Relaxed surfaces of LaZn2 (Imma)

Miller indices refer to the conventional cell with roughly a = 4.7 Å, b = 7.6 Å, c = 7.5 Å. A slab's termination, or an adsorbate's site, needn't be the most stable one. Unless it was free, the lattice is the bulk crystal's, which may come from another functional.

A (011) slab with H added as an adsorbate (HLa8Zn16), relaxed in RPBE with the first 12 atoms held:
25
Lattice="2.37 5.4604 0 -7.1099 5.4604 0 0 0 24.2046" pbc="T T F"
La -2.37 4.121 6.658
La -4.74 9.581 6.658
Zn 0 2 6.81
Zn -2.37 7.461 6.81
Zn -4.74 6.435 7.421
Zn 0 6.435 7.421
Zn -4.74 4.096 8.706
Zn 0 4.096 8.706
La 0 0.958 9.72
Zn -2.37 3.151 9.652
La -2.37 6.418 9.72
Zn -4.74 8.611 9.652
La -4.733 4.043 11.992
La -0.021 4.002 12.055
Zn -4.727 7.307 12.052
Zn -0.023 7.279 12.053
Zn -0.005 0.904 12.945
Zn -2.369 6.364 13.05
Zn -4.742 9.478 14.258
Zn -2.374 4.089 14.367
Zn -2.368 8.443 14.906
Zn 0.005 3.098 14.984
La -4.873 6.371 15.103
La 0.131 6.409 15.131
H 0.01 1.733 16.102
